Relaxed structures: Im-3m Li(111) on P-3m1 Ta2C(0001)

3 cells of Li(111) on 7 of Ta2C(0001), with [1-21] along [5-4-10]; the film is strained by −3.5% and −3.5% in the plane and +2.3% along its normal. The learned potential PET-MAD placed the film on the substrate, for up to three pairs of terminations. DFT then relaxed up to 6 Å on each side of the interface, with the rest of the substrate held and the rest of the film rigid, and the same atoms of each slab alone.

The interface (C21Li36Ta42), relaxed in r2SCAN+rVV10:
99
Lattice="-1.5513 8.0609 0 -6.2052 -5.3739 0 0 0 38.4" pbc="T T F"
Ta -6.204 -1.787 6.51
Ta -3.101 -1.787 6.51
Ta -4.653 0.9 6.51
Ta -1.55 0.9 6.51
Ta -6.204 3.587 6.51
Ta -3.101 3.587 6.51
Ta -1.55 6.274 6.51
C -6.201 -5.37 7.777
C -4.649 -2.683 7.777
C -6.201 0.004 7.777
C -3.098 0.004 7.777
C -4.649 2.691 7.777
C -1.547 2.691 7.777
C -3.098 5.378 7.777
Ta -6.2 -3.579 9.023
Ta -4.649 -0.892 9.023
Ta -1.546 -0.892 9.023
Ta -6.2 1.795 9.023
Ta -3.098 1.795 9.023
Ta -4.649 4.482 9.023
Ta -1.546 4.482 9.023
Ta -6.205 -1.791 11.438
Ta -3.103 -1.791 11.438
Ta -4.654 0.896 11.438
Ta -1.551 0.896 11.438
Ta -6.205 3.583 11.438
Ta -3.103 3.583 11.438
Ta -1.551 6.269 11.438
C -4.654 -2.687 12.69
C -6.205 0 12.69
C -3.103 0 12.69
C 0 0 12.69
C -4.654 2.687 12.69
C -1.551 2.687 12.69
C -3.103 5.374 12.69
Ta -6.205 -3.583 13.943
Ta -4.654 -0.896 13.943
Ta -1.551 -0.896 13.943
Ta -6.205 1.791 13.943
Ta -3.103 1.791 13.943
Ta -4.654 4.478 13.943
Ta -1.551 4.478 13.943
Ta -6.213 -1.793 16.391
Ta -3.115 -1.793 16.391
Ta -4.665 0.889 16.39
Ta -1.565 0.891 16.382
Ta -6.214 3.582 16.382
Ta -3.113 3.579 16.384
Ta -1.559 6.263 16.383
C -4.662 -2.685 17.64
C -6.211 -0.005 17.641
C -3.113 -0.002 17.639
C -0.008 -0.002 17.622
C -4.662 2.688 17.628
C -1.561 2.684 17.63
C -3.108 5.371 17.63
Ta -6.214 -3.594 18.854
Ta -4.653 -0.902 18.893
Ta -1.548 -0.904 18.859
Ta -6.208 1.793 18.859
Ta -3.111 1.787 18.864
Ta -4.653 4.476 18.867
Ta -1.554 4.467 18.869
Li -1.588 0.862 21.247
Li -6.134 3.653 21.257
Li -1.409 6.181 21.254
Li -6.227 -1.962 21.352
Li -2.847 -1.82 21.356
Li -4.694 1.032 21.353
Li -3.052 3.569 21.415
Li -7.742 2.666 23.347
Li -4.581 -0.917 23.365
Li -2.687 1.503 23.866
Li -5.085 4.279 23.88
Li -1.451 4.922 23.863
Li -6.342 -2.838 24.732
Li -2.081 -1.432 24.744
Li -5.456 1.532 24.711
Li -3.105 3.587 25.979
Li -4.636 -0.906 26.148
Li -7.725 2.687 26.165
Li -7.218 0 26.964
Li -2.564 0.895 26.964
Li -5.667 4.478 26.964
Li -6.704 -2.689 27.871
Li -5.153 1.789 27.871
Li -3.601 6.267 27.871
Li -4.639 -0.898 28.995
Li -7.741 2.684 28.995
Li -3.087 3.58 28.995
Li -7.224 -0.003 30.026
Li -2.57 0.893 30.026
Li -5.673 4.475 30.026
Li -6.71 -2.69 30.745
Li -5.159 1.788 30.745
Li -3.608 6.267 30.745
Li -4.644 -0.896 32.113
Li -7.746 2.686 32.113
Li -3.092 3.582 32.113

The strained slab of Im-3m Li(111) alone (Li36), relaxed in r2SCAN+rVV10:
36
Lattice="-1.5513 8.0609 0 -6.2052 -5.3739 0 0 0 25.6" pbc="T T F"
Li -7.18 0.031 7.125
Li -2.608 0.916 7.111
Li -5.645 4.436 7.131
Li -6.709 -2.692 8.451
Li -5.131 1.769 8.534
Li -3.584 6.299 8.456
Li -4.632 -0.931 9.179
Li -7.724 2.692 9.197
Li -3.071 3.616 9.166
Li -2.585 0.912 10.234
Li -7.202 -0.006 10.267
Li -5.654 4.469 10.259
Li -6.703 -2.709 11.333
Li -2.056 -1.774 11.333
Li -5.155 1.799 11.375
Li -4.647 -0.902 12.255
Li -7.746 2.678 12.263
Li -3.083 3.589 12.253
Li -7.23 -0.003 13.34
Li -2.576 0.892 13.34
Li -5.678 4.475 13.34
Li -6.715 -2.692 14.247
Li -5.164 1.786 14.247
Li -3.613 6.264 14.247
Li -4.65 -0.901 15.371
Li -7.753 2.681 15.371
Li -3.099 3.577 15.371
Li -7.236 -0.006 16.402
Li -2.582 0.89 16.402
Li -5.685 4.472 16.402
Li -5.17 1.785 17.122
Li -0.516 2.681 17.122
Li -3.619 6.263 17.122
Li -4.655 -0.899 18.489
Li -3.104 3.579 18.489
Li -1.552 8.057 18.489
